Relaxed structures from a DFT study of the aqueous cleavage of the Ga-N bond of Ga(OH)2(H2O)-NHGa(OH)2(H2O) (a cluster model of GaN) by HF2⁻ with NH4⁺; 3 further explicit waters, its parts already together

They can include metastable forms and fragments. Learned potentials proposed many of the starting structures.

The reactants' complex (2 F, 2 Ga, 20 H, 2 N and 9 O atoms, singlet), relaxed in B3LYP-D4 in a continuum of water:
35
pbc="F F F"
O 0.542 -1.158 2.444
Ga -1.183 -1.347 1.592
O -1.558 -3.139 1.508
O -2.286 -0.212 2.546
N -1.06 -0.665 -0.232
Ga 0.64 -0.725 -1.19
O 1.539 -2.289 -0.804
O 1.612 0.8 -0.557
O 0.483 -0.428 -3.008
F 0.739 2.949 -1.388
F 1.573 1.033 1.929
N -0.303 2.109 -3.661
O 2.222 -2.981 1.649
O -0.834 2.136 2.491
O -1.578 2.287 -0.194
H 1.2 -1.889 2.208
H -1.705 -3.523 2.385
H -2.463 -0.544 3.439
H 1.273 1.708 -0.926
H -1.35 0.332 -0.234
H 2.216 -2.487 -1.468
H 1.625 0.895 0.463
H 1.003 -0.257 2.265
H 0.096 -1.191 -3.465
H -1.378 1.322 2.623
H -1.318 2.247 -3.698
H 0.116 2.474 -4.521
H 0.101 2.591 -2.812
H -0.08 1.085 -3.547
H 1.901 -3.879 1.821
H 2.008 -2.798 0.688
H -1.76 -1.162 -0.794
H 0.075 1.794 2.324
H -1.357 2.32 0.766
H -0.752 2.592 -0.638

The products' complex (2 F, 2 Ga, 20 H, 2 N and 9 O atoms, singlet), relaxed in B3LYP-D4 in a continuum of water:
35
pbc="F F F"
O -1.579 -1.556 -3.32
Ga -0.97 -1.26 -1.606
O -0.472 -2.8 -0.679
O -2.131 -0.279 -0.523
N 0.61 -0.102 -1.826
Ga 0.372 0.892 1.916
O 1.725 0.292 0.815
O -0.231 -0.472 2.983
O -1.073 1.563 0.885
F 0.944 2.348 2.871
F -0.637 3.521 -0.507
N 1.828 -2.465 0.806
O -1.553 -2.661 1.889
O -0.276 2.459 -2.852
O 1.495 4.281 0.901
H -2.371 -2.113 -3.332
H -0.551 -3.605 -1.212
H -2.611 -0.854 0.092
H -0.858 -0.15 3.649
H 1.074 0.081 -0.916
H 2.523 0.841 0.859
H 1.303 -0.525 -2.45
H -0.887 2.4 0.288
H -1.515 0.837 0.305
H -1.151 2.346 -3.252
H 1.703 -2.854 1.746
H 2.673 -2.867 0.388
H 0.986 -2.69 0.214
H 1.913 -1.419 0.862
H -1.214 -2.763 0.973
H -1.074 -1.877 2.244
H 0.334 0.814 -2.234
H -0.447 2.905 -1.978
H 1.401 3.685 1.667
H 0.719 4.047 0.335

An intermediate (2 F, 2 Ga, 20 H, 2 N and 9 O atoms, singlet), relaxed in B3LYP-D4 in a continuum of water:
35
pbc="F F F"
O -0.542 -2.223 -1.633
Ga -1.051 -0.493 -2.151
O -0.639 -0.233 -3.945
O -2.808 -0.259 -1.577
N -0.042 0.88 -1.207
Ga 1.227 0.42 0.323
O -1.301 -1.785 2.543
O 0.559 -1.486 0.592
O -0.25 1.157 1.619
F 2.533 -0.263 -0.886
F 2.291 0.109 1.899
N 2.08 2.32 0.27
O 0.591 -0.144 3.885
O 2.185 -0.413 -3.594
O -2.675 0.157 1.054
H 0.109 -2.597 -2.244
H -0.976 -0.947 -4.507
H -3.376 -1.008 -1.812
H -0.704 1.586 -0.872
H 0.526 1.363 -1.91
H -1.924 -1.151 2.127
H -0.114 -1.621 1.312
H -1.171 0.849 1.395
H 1.221 -0.359 -3.778
H -0.799 -1.256 3.195
H 1.439 3.041 0.612
H -0.089 0.847 2.54
H 2.367 2.595 -0.674
H 2.914 2.354 0.861
H 1.391 -0.126 3.303
H 0.842 0.283 4.717
H -3.452 0.663 1.334
H 2.265 -0.364 -2.616
H 0.16 -1.882 -0.249
H -2.789 -0.014 0.073

An intermediate (2 F, 2 Ga, 20 H, 2 N and 9 O atoms, singlet), relaxed in B3LYP-D4 in a continuum of water:
35
pbc="F F F"
O 0.203 1.069 -2.434
Ga -0.234 -0.74 -2.383
O -0.415 -1.544 -4.034
O -1.723 -1.009 -1.264
N 1.223 -1.626 -1.41
Ga 1.641 -1.101 0.455
O -0.175 2.32 -0.041
O -0.316 -1.666 0.914
O 1.391 0.551 1.315
F 3.41 -0.548 -0.097
F 2.255 -2.467 1.522
N -2.537 0.956 0.532
O 2.956 1.364 -2.007
O 0.441 0.921 3.784
O -1.684 -0.46 2.913
H -0.123 1.508 -3.234
H -1.078 -1.1 -4.583
H -2.332 -1.675 -1.617
H 2.09 -1.534 -1.948
H 1.01 -2.63 -1.403
H 0.394 1.71 0.494
H -0.94 -1.506 0.151
H 2.242 1.014 1.28
H 0.839 0.808 2.875
H -0.076 1.958 -0.956
H -1.74 1.623 0.381
H -2.436 0.517 1.466
H -2.436 0.213 -0.197
H -3.44 1.432 0.454
H 3.16 0.692 -1.322
H 1.991 1.268 -2.173
H -0.985 0.075 3.377
H 0.3 1.874 3.886
H -0.76 -1.267 1.708
H -2.117 -0.998 3.593

An intermediate (2 F, 2 Ga, 20 H, 2 N and 9 O atoms, singlet), relaxed in B3LYP-D4 in a continuum of water:
35
pbc="F F F"
O 0.921 -0.242 -2.887
Ga -0.346 0.418 -1.716
O -1.79 1.361 -2.362
O -0.987 -1.211 -0.952
N 0.478 1.593 -0.388
Ga -0.044 1.488 1.51
O 0.908 0.169 2.366
O -1.875 1.405 1.707
O -3.09 2.708 -0.418
F 0.581 3.065 2.221
F 0.58 -2.955 -0.252
N 2.695 -1.561 -1.106
O -0.284 -2.355 2.189
O -2.563 -1.052 1.132
O 3.27 0.126 1.097
H 1.289 0.454 -3.452
H -2.352 0.839 -2.954
H -1.657 -1.144 -0.202
H -0.305 -1.954 -0.685
H 0.322 2.558 -0.701
H 0.483 -0.72 2.314
H -2.319 1.936 1.003
H -2.843 3.639 -0.517
H -2.638 2.238 -1.169
H 1.494 1.454 -0.43
H 3.501 -2.065 -1.485
H 2.227 -1.007 -1.856
H 2.997 -0.932 -0.328
H 1.975 -2.23 -0.737
H 0.089 -2.654 1.323
H -1.177 -2.032 1.954
H -2.397 -0.095 1.403
H -3.522 -1.166 1.055
H 2.421 0.106 1.623
H 3.959 -0.182 1.703
